Relaxed crystal structures

TlCaBr2Cl (Amm2), relaxed in r2SCAN+rVV10:
{"group": "Amm2", "cell": {"a": 5.284, "b": 7.923, "c": 8.133}, "sites": [["Tl", "2a", 0, 0, 0], ["Ca", "2b", 0.5, 0, 0.4113], ["Br", "4e", 0.5, 0.2399, 0.1469], ["Cl", "2a", 0, 0, 0.3833]]}

TlCl3 (I4/mmm), relaxed in r2SCAN+rVV10:
{"group": "I4/mmm", "cell": {"a": 4.11, "c": 13.59}, "sites": [["Tl", "2a", 0, 0, 0], ["Cl", "2b", 0, 0, 0.5], ["Cl", "4e", 0, 0, 0.1707]]}

CaCl2 (Pbcn), relaxed in r2SCAN+rVV10:
{"group": "Pbcn", "cell": {"a": 6.232, "b": 7.612, "c": 6.885}, "sites": [["Ca", "4c", 0, 0.1528, 0.25], ["Cl", "8d", 0.2595, 0.3932, 0.4228]]}

CaBrCl (Pca21), relaxed in r2SCAN+rVV10:
{"group": "Pca2_1", "cell": {"a": 7.896, "b": 6.341, "c": 7.084}, "sites": [["Ca", "4a", 0.1025, 0.2683, 0.25], ["Br", "4a", 0.3594, 0.0061, 0.0773], ["Cl", "4a", 0.1401, 0.4912, 0.9212]]}

CaBrCl (Pca21), relaxed in r2SCAN+rVV10:
{"group": "Pca2_1", "cell": {"a": 7.038, "b": 6.742, "c": 6.692}, "sites": [["Ca", "4a", 0.0393, 0.2885, 0.25], ["Br", "4a", 0.396, 0.0994, 0.155], ["Cl", "4a", 0.2555, 0.5582, 0.9846]]}

CaBrCl (Pmn21), relaxed in r2SCAN+rVV10:
{"group": "Pmn2_1", "cell": {"a": 4.451, "b": 6.921, "c": 5.299}, "sites": [["Ca", "2a", 0, 0.2134, 0], ["Br", "2a", 0, 0.5765, 0.7156], ["Cl", "2a", 0, 0.0497, 0.4943]]}

CaCl2 (Pca21), relaxed in r2SCAN:
{"group": "Pca2_1", "cell": {"a": 6.884, "b": 6.591, "c": 6.676}, "sites": [["Ca", "4a", 0.0439, 0.2733, 0.25], ["Cl", "4a", 0.3783, 0.0812, 0.1222], ["Cl", "4a", 0.2497, 0.5549, 0.9858]]}

CaBrCl (Pca21), relaxed in r2SCAN+rVV10:
{"group": "Pca2_1", "cell": {"a": 7.089, "b": 6.677, "c": 6.939}, "sites": [["Ca", "4a", 0.053, 0.2604, 0.25], ["Cl", "4a", 0.3752, 0.0753, 0.1149], ["Br", "4a", 0.2482, 0.5617, 0.9855]]}

CaBrCl (Pca21), relaxed in r2SCAN:
{"group": "Pca2_1", "cell": {"a": 7.174, "b": 6.721, "c": 6.993}, "sites": [["Ca", "4a", 0.0547, 0.2585, 0.25], ["Cl", "4a", 0.3708, 0.0686, 0.1083], ["Br", "4a", 0.2371, 0.5542, 0.9841]]}

Ca2BrCl3 (P21), relaxed in r2SCAN+rVV10:
{"group": "P2_1", "cell": {"a": 6.599, "b": 6.79, "c": 7.01, "beta": 91.07}, "sites": [["Ca", "2a", 0.2666, 0.25, 0.057], ["Ca", "2a", 0.7334, 0.2528, 0.5461], ["Cl", "2a", 0.0818, 0.1225, 0.3817], ["Cl", "2a", 0.9284, 0.1158, 0.8729], ["Br", "2a", 0.5662, 0.9832, 0.2457], ["Cl", "2a", 0.4518, 0.985, 0.7416]]}

CaBrCl (Pnma), relaxed in r2SCAN+rVV10:
{"group": "Pnma", "cell": {"a": 7.591, "b": 4.333, "c": 8.785}, "sites": [["Ca", "4c", 0.2703, 0.25, 0.1255], ["Cl", "4c", 0.1456, 0.25, 0.4342], ["Br", "4c", 0.025, 0.25, 0.8325]]}

CaBrCl (Pbca), relaxed in r2SCAN+rVV10:
{"group": "Pbca", "cell": {"a": 13.327, "b": 7.055, "c": 6.716}, "sites": [["Ca", "8c", 0.1046, 0.4593, 0.2705], ["Br", "8c", 0.1994, 0.1028, 0.1718], ["Cl", "8c", 0.9704, 0.265, 0.0015]]}
